Relaxed surfaces of CsNi27Ge9Te18 (P-6m2)

Miller indices refer to the conventional cell with roughly a = 11.7 Å, c = 10.7 Å. A slab's termination, or an adsorbate's site, needn't be the most stable one. Unless it was free, the lattice is the bulk crystal's, which may come from another functional.

A (11-22) slab (3 Cs, 27 Ge, 81 Ni and 54 Te atoms), relaxed in r2SCAN+rVV10 with the first 91 atoms held:
165
Lattice="15.9187 0 0 0 20.242 0 0 0 31.5156" pbc="T T F"
Ni 5.004 3.391 12.504
Ni 5.017 10.114 12.492
Ni 4.995 16.858 12.513
Te 10.54 1.15 12.686
Te 10.525 7.87 12.739
Te 10.529 14.62 12.736
Te 2.721 4.499 12.899
Te 2.772 11.271 12.892
Te 2.717 17.991 12.903
Ni 8.256 0 13.149
Ni 8.247 6.747 13.14
Ni 8.25 13.495 13.143
Ni 5.909 1.124 13.48
Ge 5.909 5.623 13.48
Ni 5.909 7.872 13.48
Ge 5.913 12.373 13.476
Ni 5.91 14.618 13.479
Ge 5.909 19.118 13.48
Ni 3.586 6.737 13.816
Ni 3.577 13.512 13.824
Ni 3.564 20.235 13.836
Te 9.078 17.942 14.038
Te 9.098 4.502 14.059
Te 9.098 11.244 14.06
Te 1.29 1.123 14.223
Te 1.31 7.821 14.244
Te 1.29 14.623 14.223
Ni 6.824 10.114 14.446
Ni 6.811 3.391 14.458
Ni 6.802 16.858 14.467
Ge 4.475 2.252 14.806
Ni 4.477 4.497 14.804
Ge 4.479 8.997 14.803
Ni 4.479 11.245 14.803
Ge 4.479 15.744 14.803
Ni 4.479 17.993 14.802
Ni 2.137 3.374 15.14
Ni 2.132 10.121 15.133
Ni 2.141 16.868 15.143
Te 7.616 1.15 15.39
Te 7.67 7.87 15.379
Te 7.667 14.62 15.383
Te 15.777 4.499 15.546
Te 15.781 17.991 15.543
Te 15.766 11.271 15.597
Ni 5.393 6.737 15.77
Ni 5.384 13.512 15.778
Ni 5.371 20.235 15.79
Cs 11.008 0 16.125
Ni 3.049 1.127 16.125
Ge 3.049 5.616 16.125
Ni 3.049 7.872 16.125
Ge 3.049 12.37 16.125
Ni 3.049 14.619 16.125
Ge 3.049 19.117 16.125
Ni 0.705 6.737 16.48
Ni 0.714 13.512 16.472
Ni 0.727 20.235 16.46
Te 6.239 4.499 16.704
Te 6.25 11.271 16.654
Te 6.235 17.991 16.707
Te 14.401 1.15 16.86
Te 14.346 7.87 16.871
Te 14.35 14.62 16.867
Ni 3.961 3.374 17.111
Ni 3.966 10.121 17.117
Ni 3.957 16.868 17.107
Ge 1.623 2.252 17.444
Ni 1.621 4.497 17.446
Ge 1.619 8.997 17.447
Ni 1.619 11.245 17.448
Ge 1.619 15.744 17.447
Ni 1.619 17.993 17.448
Ni 15.205 3.391 17.792
Ni 15.193 10.114 17.804
Ni 15.214 16.858 17.784
Te 4.808 1.123 18.027
Te 4.788 7.821 18.006
Te 4.808 14.623 18.027
Te 12.919 4.502 18.191
Te 12.918 11.244 18.19
Te 12.938 17.942 18.212
Ni 2.512 6.737 18.434
Ni 2.521 13.512 18.426
Ni 2.534 20.235 18.414
Ni 0.189 1.124 18.77
Ge 0.189 5.623 18.77
Ni 0.189 7.872 18.77
Ge 0.185 12.373 18.774
Ni 0.187 14.618 18.772
Ge 0.189 19.118 18.77
Cs 3.935 0.257 8.047
Te 7.393 1.156 8.933
Te 7.322 7.886 8.999
Te 7.332 14.61 8.993
Ni 7.844 3.25 10.106
Ni 7.87 9.983 10.109
Ni 7.848 16.72 10.102
Te 5.718 4.523 10.23
Te 5.748 11.255 10.219
Te 5.713 17.977 10.23
Ni 8.975 0.927 10.796
Ge 8.962 5.371 10.807
Ni 8.984 7.683 10.807
Ge 9.002 12.096 10.824
Ni 8.99 14.407 10.797
Ge 8.95 18.862 10.822
Ni 6.489 0.004 11.177
Ni 6.503 6.756 11.195
Ni 6.504 13.499 11.192
Te 4.164 1.125 11.611
Te 4.201 7.854 11.575
Te 4.199 14.594 11.576
Ni 9.484 16.701 11.948
Ni 9.476 3.231 11.977
Ni 9.492 9.965 11.979
Ge 7.4 2.125 12.123
Ge 7.39 8.884 12.126
Ge 7.399 15.614 12.119
Ni 7.338 4.477 12.195
Ni 7.342 11.233 12.194
Ni 7.326 17.962 12.197
Cs 12.815 11.356 13.119
Ni 13.755 6.747 19.099
Ni 13.761 13.494 19.102
Ni 13.753 20.234 19.1
Te 3.368 4.494 19.347
Te 3.374 11.254 19.339
Te 3.374 17.993 19.341
Te 11.481 7.903 19.591
Te 11.489 14.64 19.617
Te 11.453 1.153 19.691
Ni 1.1 3.376 19.752
Ni 1.102 10.132 19.752
Ni 1.11 16.866 19.754
Ni 14.683 4.486 20.05
Ge 14.614 2.133 20.113
Ge 14.613 8.889 20.106
Ni 14.682 11.236 20.052
Ge 14.628 15.623 20.133
Ni 14.701 17.968 20.056
Ni 12.55 3.245 20.296
Ni 12.541 9.985 20.286
Ni 12.557 16.717 20.32
Te 1.911 1.105 20.658
Te 1.896 7.861 20.668
Te 1.904 14.598 20.672
Ni 15.512 6.758 21.049
Ni 15.531 20.238 21.049
Ni 15.52 13.498 21.058
Ni 13.096 0.94 21.505
Ge 13.086 5.385 21.462
Ni 13.062 7.692 21.467
Ge 13.083 12.127 21.468
Ni 13.072 14.43 21.491
Ge 13.127 18.879 21.485
Te 0.391 4.517 22.008
Te 0.379 11.251 22.017
Te 0.398 18 22.02
Ni 14.202 3.238 22.143
Ni 14.176 9.983 22.14
Ni 14.197 16.728 22.159
Te 14.752 7.895 23.249
Te 14.806 1.159 23.257
Te 14.772 14.636 23.263

A (21-30) slab (3 Cs, 27 Ge, 81 Ni and 54 Te atoms), relaxed in r2SCAN+rVV10 with the first 64 atoms held:
165
Lattice="10.8086 0 0 0 30.9202 0 0 0 29.9803" pbc="T T F"
Ge 0 0.736 12.871
Ge 0 11.043 12.871
Ge 0 21.35 12.87
Ni 1.338 8.834 13.296
Ni 9.471 8.834 13.296
Ni 1.331 19.134 13.311
Ni 9.478 19.134 13.311
Ni 1.331 29.435 13.284
Ni 9.478 29.435 13.284
Ni 0 6.625 13.721
Te 2.591 6.63 13.72
Te 8.218 6.63 13.72
Ni 0 16.931 13.719
Te 2.591 16.934 13.722
Te 8.218 16.934 13.722
Ni 0 27.238 13.723
Te 2.591 27.24 13.719
Te 8.218 27.24 13.719
Ge 0 4.417 14.146
Ge 0 14.726 14.14
Ge 0 25.035 14.15
Ni 1.351 2.209 14.571
Cs 5.404 2.209 14.571
Ni 9.458 2.209 14.571
Ni 1.331 12.505 14.556
Ni 9.478 12.505 14.556
Ni 1.331 22.818 14.588
Ni 9.478 22.818 14.588
Ni 0 0 14.996
Ni 0 10.307 14.996
Te 2.591 10.304 14.993
Te 8.218 10.304 14.993
Ni 0 20.614 14.995
Te 2.591 20.612 15
Te 8.218 20.612 15
Te 2.562 30.87 15.005
Te 8.247 30.87 15.005
Ge 0 8.098 15.42
Ge 0 18.405 15.421
Ge 0 28.705 15.422
Ni 1.331 5.907 15.844
Ni 9.478 5.907 15.844
Ni 1.331 16.213 15.841
Ni 9.478 16.213 15.841
Ni 1.343 26.503 15.846
Ni 9.466 26.503 15.846
Te 2.562 14.004 16.223
Te 8.247 14.004 16.223
Ni 0 3.681 16.271
Te 2.562 3.714 16.309
Te 8.247 3.714 16.309
Ni 0 13.988 16.271
Ni 0 24.297 16.27
Te 2.591 24.293 16.271
Te 8.218 24.293 16.271
Ge 0 1.472 16.696
Ge 0 11.779 16.696
Ge 0 22.085 16.696
Ni 1.331 9.558 17.109
Ni 9.478 9.558 17.109
Ni 1.338 19.877 17.121
Ni 9.471 19.877 17.121
Ni 1.331 30.177 17.137
Ni 9.478 30.177 17.137
Te 2.417 22.534 8.332
Te 8.392 22.534 8.332
Ni 0 22.405 8.464
Ni 1.264 24.639 8.496
Ni 9.545 24.639 8.496
Ge 0 20.195 8.933
Ni 1.241 18.251 9.716
Ni 9.567 18.251 9.716
Te 2.507 26.373 9.686
Te 8.302 26.373 9.686
Ni 0 15.941 9.752
Te 2.456 16.141 9.782
Te 8.353 16.141 9.782
Ni 0 26.349 9.774
Ni 1.261 28.47 9.774
Ni 9.547 28.47 9.774
Ge 0 13.683 10.15
Ge 0 24.059 10.285
Cs 5.404 22.275 10.45
Ni 1.327 22.026 10.724
Ni 9.482 22.026 10.724
Ni 1.261 1.333 11.049
Ni 9.548 1.333 11.049
Ni 1.235 11.704 10.983
Ni 9.574 11.704 10.983
Te 2.526 30.175 10.984
Te 8.283 30.175 10.984
Ni 0 9.426 11.094
Te 2.453 9.598 11.087
Te 8.355 9.598 11.087
Te 2.556 19.807 11.118
Te 8.253 19.807 11.118
Ni 0 30.14 11.08
Ni 0 19.829 11.222
Ge 0 7.16 11.471
Ge 0 17.517 11.56
Ge 0 27.869 11.592
Ni 1.333 15.49 12.015
Ni 9.475 15.49 12.015
Ni 1.342 25.768 12.015
Ni 9.467 25.768 12.015
Te 2.511 3.062 12.213
Te 8.298 3.062 12.213
Ni 1.252 5.184 12.219
Ni 9.557 5.184 12.219
Ni 0 3.019 12.343
Ni 0 13.314 12.437
Te 2.561 13.265 12.352
Te 8.248 13.265 12.352
Te 2.558 23.545 12.454
Te 8.25 23.545 12.454
Ni 0 23.55 12.466
Ni 0 7.305 17.527
Ni 0 17.66 17.516
Te 2.585 7.37 17.554
Te 8.224 7.37 17.554
Te 2.568 17.702 17.604
Te 8.241 17.702 17.604
Te 2.467 27.978 17.555
Te 8.342 27.978 17.555
Ni 0 27.776 17.694
Ge 0 5.108 18.118
Ge 0 15.373 18.052
Ni 1.268 23.399 18.172
Ni 9.54 23.399 18.172
Ge 0 25.532 18.219
Ni 1.29 2.99 18.392
Ni 9.518 2.99 18.392
Ni 1.332 13.301 18.408
Ni 9.477 13.301 18.408
Cs 5.404 13.565 18.573
Te 2.478 0.777 18.808
Te 8.33 0.777 18.808
Ni 0 11.048 18.773
Te 2.565 11.094 18.844
Te 8.243 11.094 18.844
Ni 0 0.703 18.895
Ni 0 21.232 18.928
Te 2.456 21.4 18.889
Te 8.353 21.4 18.889
Ge 0 8.768 19.281
Ge 0 29.379 19.336
Ge 0 18.975 19.413
Ni 1.237 16.789 19.471
Ni 9.572 16.789 19.471
Ni 1.314 6.708 19.647
Ni 9.495 6.708 19.647
Te 2.46 4.472 20.1
Te 8.348 4.472 20.1
Ni 0 4.388 20.34
Ni 0 14.615 20.32
Te 2.425 14.835 20.3
Te 8.383 14.835 20.3
Ge 0 2.137 20.655
Ni 1.245 10.229 20.73
Ni 9.564 10.229 20.73
Ge 0 12.356 20.68
Te 2.455 8.218 21.43
Te 8.354 8.218 21.43
Ni 0 8.219 21.565
Ge 0 6.002 21.902

A (21-31) slab (3 Cs, 27 Ge, 81 Ni and 54 Te atoms), relaxed in r2SCAN+rVV10 with the first 73 atoms held:
165
Lattice="15.9187 0 0 -5.5308 22.2705 0 0 0 28.9339" pbc="T T F"
Te 11.957 4.363 12.327
Te 4.808 11.787 12.324
Te -2.345 19.212 12.325
Ni 13.973 0.156 12.693
Ni 7.339 5.024 12.663
Ni 6.811 7.577 12.723
Ni 0.189 12.448 12.663
Ni -0.324 15.02 12.713
Ni 8.958 19.871 12.664
Ni 9.285 0.789 13.016
Te 2.721 5.684 13.001
Ni 2.137 8.191 13.017
Te 11.476 13.143 13.047
Ni 10.903 15.635 13.019
Te 4.359 20.575 12.966
Ge 8.769 3.335 13.064
Ge 1.623 10.754 13.065
Ge 10.388 18.182 13.064
Te 9.098 6.716 13.531
Te 1.961 14.085 13.527
Te -5.199 21.564 13.525
Ni 11.092 2.529 13.904
Ni 4.477 7.382 13.865
Ni 3.961 9.947 13.913
Ni -2.671 14.804 13.865
Ni -3.209 17.376 13.907
Ni 6.098 22.227 13.866
Cs 2.429 17.671 14.066
Te 7.007 0.622 14.203
Ni 6.431 3.127 14.221
Te -0.141 8.042 14.204
Ni -0.713 10.546 14.238
Te 8.629 15.466 14.202
Ni 8.066 17.972 14.212
Ge 5.909 5.691 14.266
Ge -1.241 13.115 14.266
Ge 7.528 20.538 14.266
Te 13.368 1.655 14.675
Te 6.239 9.073 14.73
Te -0.964 16.494 14.756
Ni 8.769 2.313 15.068
Ni 8.247 4.877 15.113
Ni 1.621 9.736 15.066
Ni 1.094 12.287 15.126
Ni 10.388 17.159 15.07
Ni 9.873 19.713 15.1
Te 4.153 2.974 15.402
Ni 3.586 5.484 15.412
Te 12.919 10.396 15.409
Ni 12.343 12.905 15.441
Te 5.821 17.803 15.424
Ni 5.181 20.322 15.418
Ge 10.199 0.624 15.468
Ge 3.049 8.05 15.463
Ge 11.814 15.473 15.473
Te 10.525 4.01 15.931
Te 3.377 11.431 15.933
Te -3.772 18.855 15.931
Ni 5.909 4.669 16.27
Ni 5.393 7.224 16.3
Ni -1.241 12.093 16.269
Ni -1.769 14.645 16.329
Ni 7.528 19.516 16.27
Ni 7.015 22.088 16.32
Ni 7.854 0.433 16.626
Te 1.31 5.373 16.572
Ni 0.705 7.857 16.622
Te 10.06 12.753 16.608
Ni 9.476 15.26 16.623
Ge 7.339 2.98 16.67
Ge 0.189 10.403 16.671
Ge 8.962 17.822 16.671
Te 2.896 20.212 16.653
Te 7.316 3.732 8.081
Te 0.215 11.114 8.077
Ni 6.659 5.999 8.539
Ni -0.42 13.395 8.507
Ni 9.065 5.205 8.952
Ni 1.951 12.598 8.953
Te -2.766 13.634 9.125
Te 4.312 6.158 9.221
Ge 3.39 10.889 9.327
Te 5.974 21.038 9.318
Ge 10.501 3.484 9.367
Ni 8.381 7.636 9.437
Ni 1.278 15.013 9.386
Ni 3.659 8.52 9.645
Ni 10.856 1.086 9.669
Te 10.664 6.887 9.731
Ni -3.447 15.894 9.733
Te 3.538 14.28 9.764
Cs 11.056 10.693 9.957
Ni 13.311 0.224 10.133
Ni -1.1 15.166 10.148
Ni 5.992 7.76 10.156
Te 10.135 16.001 10.433
Te 8.533 1.019 10.52
Te 1.345 8.443 10.533
Ni 5.336 10.155 10.532
Ge 9.246 20.779 10.548
Ni 12.523 2.721 10.558
Ni 7.931 3.508 10.593
Ni 0.735 10.932 10.615
Ge 0.332 13.379 10.643
Ge 7.457 5.966 10.652
Ni -1.729 17.519 10.669
Ni 9.548 18.368 10.822
Te 0.601 16.83 10.872
Te 14.792 1.977 11.029
Te 7.659 9.422 10.968
Ni -4.062 17.569 11.404
Ni 10.226 2.651 11.51
Ni 9.695 5.226 11.508
Ni 3.055 10.085 11.492
Ni 2.538 12.639 11.511
Te 7.23 18.245 11.727
Ni -4.661 19.963 11.723
Ge 11.761 0.902 11.822
Te 5.635 3.352 11.762
Ni 4.991 5.862 11.796
Te -1.535 10.757 11.801
Ni -2.157 13.278 11.795
Ni 6.635 20.735 11.811
Ge 4.52 8.336 11.855
Ge -2.611 15.769 11.859
Te 9.297 21.186 17.126
Te 7.592 6.335 17.213
Te 0.45 13.791 17.191
Ni 2.469 9.607 17.448
Ni 11.262 16.99 17.442
Ni 4.673 21.888 17.433
Ni 9.594 2.205 17.497
Ni 5.194 2.73 17.628
Ni 3.085 6.81 17.594
Ni -1.984 10.18 17.628
Ni 11.838 14.221 17.586
Te 7.239 15.208 17.819
Ni 6.608 17.696 17.826
Te 5.588 0.345 17.881
Te -1.565 7.784 17.9
Ge 6.135 20.146 17.932
Ge 4.521 5.064 18.068
Ge -2.621 12.506 18.085
Cs -0.457 2.465 18.191
Te 4.642 8.619 18.276
Te -2.52 16.012 18.315
Te 11.825 1.354 18.378
Ni 6.86 4.367 18.52
Ni -0.284 11.849 18.512
Ni 8.383 19.397 18.687
Ni 7.344 1.811 18.789
Ni 0.1 9.357 18.789
Ni 8.924 16.752 18.758
Ni 3.935 20.02 18.869
Ge 1.582 7.682 19.051
Ge 10.332 14.987 19.135
Te 4.347 17.619 19.127
Ge 8.812 0.096 19.237
Te 1.761 10.991 19.546
Te 10.615 18.398 19.467
Te 8.885 3.557 19.587
Ni 5.612 21.666 19.703
Ni 5.991 19.198 20.061
Ge 7.469 17.514 20.307
Te 7.68 20.847 20.748

A (21-30) slab (3 Cs, 27 Ge, 81 Ni and 54 Te atoms), relaxed in r2SCAN+rVV10 with the first 67 atoms held:
165
Lattice="10.8086 0 0 0 30.9202 0 0 0 30.0147" pbc="T T F"
Ni 0 8.835 12.861
Te 2.562 8.785 12.87
Te 8.247 8.785 12.87
Ni 0 19.141 12.861
Te 2.591 19.138 12.857
Te 8.218 19.138 12.857
Ni 0 29.448 12.86
Te 2.591 29.446 12.865
Te 8.218 29.446 12.865
Ge 0 6.619 13.287
Ge 0 16.933 13.285
Ge 0 27.239 13.286
Ni 1.343 4.417 13.711
Ni 9.466 4.417 13.711
Ni 1.331 14.741 13.709
Ni 9.478 14.741 13.709
Ni 1.331 25.047 13.706
Ni 9.478 25.047 13.706
Ni 0 2.211 14.135
Te 2.591 2.207 14.136
Te 8.218 2.207 14.136
Ni 0 12.515 14.136
Ni 0 22.822 14.136
Te 2.562 22.839 14.088
Te 8.247 22.839 14.088
Te 2.562 12.548 14.174
Te 8.247 12.548 14.174
Ge 0 0 14.561
Ge 0 10.307 14.561
Ge 0 20.614 14.561
Ni 1.331 8.091 15.002
Ni 9.478 8.091 15.002
Ni 1.331 18.392 14.974
Ni 9.478 18.392 14.974
Ni 1.338 28.712 14.986
Ni 9.471 28.712 14.986
Ni 0 5.888 15.409
Te 2.591 5.891 15.412
Te 8.218 5.891 15.412
Ni 0 16.195 15.413
Te 2.591 16.197 15.409
Te 8.218 16.197 15.409
Ni 0 26.503 15.411
Te 2.591 26.507 15.41
Te 8.218 26.507 15.41
Ge 0 3.683 15.83
Ge 0 13.992 15.841
Ge 0 24.294 15.836
Ni 1.331 1.462 16.247
Ni 9.478 1.462 16.247
Ni 1.331 11.775 16.278
Ni 9.478 11.775 16.278
Ni 1.351 22.086 16.261
Cs 5.404 22.086 16.261
Ni 9.458 22.086 16.261
Ni 0 9.571 16.686
Te 2.591 9.569 16.69
Te 8.218 9.569 16.69
Te 2.562 19.828 16.696
Te 8.247 19.828 16.696
Ni 0 19.877 16.686
Ni 0 30.184 16.686
Te 2.591 30.181 16.683
Te 8.218 30.181 16.683
Ge 0 7.362 17.111
Ge 0 17.662 17.112
Ge 0 27.976 17.111
Ge 0 22.67 8.236
Ni 1.22 20.447 8.829
Ni 9.589 20.447 8.829
Ni 0 18.119 8.861
Te 2.449 18.348 8.923
Te 8.359 18.348 8.923
Ge 0 15.88 9.337
Ge 0 26.49 9.466
Ni 1.19 24.18 9.952
Ni 9.619 24.18 9.952
Te 2.429 11.762 10.111
Te 8.38 11.762 10.111
Ni 1.24 13.887 10.134
Ni 9.569 13.887 10.134
Te 2.533 22.08 10.136
Te 8.276 22.08 10.136
Ni 0 11.55 10.176
Ni 0 21.94 10.422
Ge 0 9.301 10.617
Ge 0 19.662 10.667
Ge 0 30.101 10.689
Ni 1.322 17.657 11.156
Ni 9.486 17.657 11.156
Te 2.529 25.826 11.287
Te 8.28 25.826 11.287
Ni 1.213 27.952 11.292
Ni 9.596 27.952 11.292
Ni 1.244 7.277 11.407
Ni 9.564 7.277 11.407
Ni 0 5.001 11.509
Te 2.455 5.164 11.496
Te 8.353 5.164 11.496
Te 2.565 15.45 11.517
Te 8.244 15.45 11.517
Ni 0 15.445 11.612
Ni 0 25.706 11.645
Ge 0 2.738 11.894
Ge 0 13.111 11.974
Ge 0 23.505 12.012
Cs 5.404 11.175 12.193
Ni 1.339 11.037 12.435
Ni 9.47 11.037 12.435
Ni 1.349 21.343 12.475
Ni 9.459 21.343 12.475
Ni 1.243 0.68 12.578
Ni 9.566 0.68 12.578
Ni 1.295 25.778 17.445
Ni 9.514 25.778 17.445
Ni 1.341 5.123 17.523
Ni 9.468 5.123 17.523
Ni 1.317 15.494 17.532
Ni 9.492 15.494 17.532
Ni 0 2.845 17.923
Te 2.564 2.934 17.923
Te 8.245 2.934 17.923
Ni 0 13.254 17.933
Te 2.547 13.297 18.048
Te 8.261 13.297 18.048
Te 2.432 23.63 18.008
Te 8.376 23.63 18.008
Ni 0 23.457 18.076
Ge 0 0.654 18.527
Ge 0 10.959 18.453
Ni 1.242 18.981 18.611
Ni 9.566 18.981 18.611
Ge 0 21.203 18.56
Ni 1.313 29.449 18.73
Ni 9.495 29.449 18.73
Ni 1.32 8.85 18.801
Ni 9.489 8.85 18.801
Ni 0 6.606 19.192
Te 2.428 27.243 19.173
Te 8.381 27.243 19.173
Te 2.549 6.661 19.295
Te 8.259 6.661 19.295
Te 2.45 16.99 19.312
Te 8.358 16.99 19.312
Ni 0 27.219 19.255
Ni 0 16.809 19.375
Ge 0 4.313 19.642
Ni 1.23 12.343 19.904
Ni 9.579 12.343 19.904
Ge 0 14.545 19.852
Ni 1.332 2.211 20.031
Ni 9.477 2.211 20.031
Cs 5.404 2.131 20.285
Te 2.408 30.855 20.523
Te 8.401 30.855 20.523
Te 2.448 10.351 20.587
Te 8.361 10.351 20.587
Ni 0 10.142 20.696
Ni 0 30.821 20.653
Ni 1.234 5.696 21.147
Ni 9.575 5.696 21.147
Ge 0 7.871 21.135
Ni 0 3.58 21.83
Te 2.41 3.672 21.897
Te 8.398 3.672 21.897
